Relaxed structures from a DFT study of the gas-phase insertion VCl4 + SiH2 → V(SiH2Cl)Cl3

They can include metastable forms and fragments. Learned potentials proposed many of the starting structures.

A free molecule (4 Cl, 2 H, 1 Si and 1 V atoms, doublet), relaxed in ωB97X-D3(BJ):
8
pbc="F F F"
V 0.39 1.13 -0.683
Cl 1.684 0.048 -1.97
Cl 0.896 2.17 1.096
Cl -1.593 1.479 -1.434
Si -0.356 -0.851 0.498
H -0.87 -1.836 -0.478
H -1.391 -0.471 1.485
Cl 1.241 -1.669 1.486
